Relaxed crystal structures

Sr4Ga6O12Te (I-43m), relaxed in r2SCAN:
{"group": "I-43m", "cell": {"a": 9.617}, "sites": [["Sr", "8c", 0.1979, 0.1979, 0.1979], ["Ga", "12d", 0.25, 0.5, 0], ["O", "24g", 0.1578, 0.1578, 0.4465], ["Te", "2a", 0, 0, 0]]}

Sr4Ga6O12Se (I-43m), relaxed in r2SCAN:
{"group": "I-43m", "cell": {"a": 9.536}, "sites": [["Sr", "8c", 0.1848, 0.1848, 0.1848], ["Ga", "12d", 0.25, 0.5, 0], ["O", "24g", 0.1539, 0.1539, 0.4364], ["Se", "2a", 0, 0, 0]]}

Sr4Al6O13 (I-43m), relaxed in r2SCAN:
{"group": "I-43m", "cell": {"a": 9.064}, "sites": [["Sr", "8c", 0.1593, 0.1593, 0.1593], ["Al", "12d", 0.25, 0.5, 0], ["O", "24g", 0.146, 0.146, 0.4281], ["O", "2a", 0, 0, 0]]}
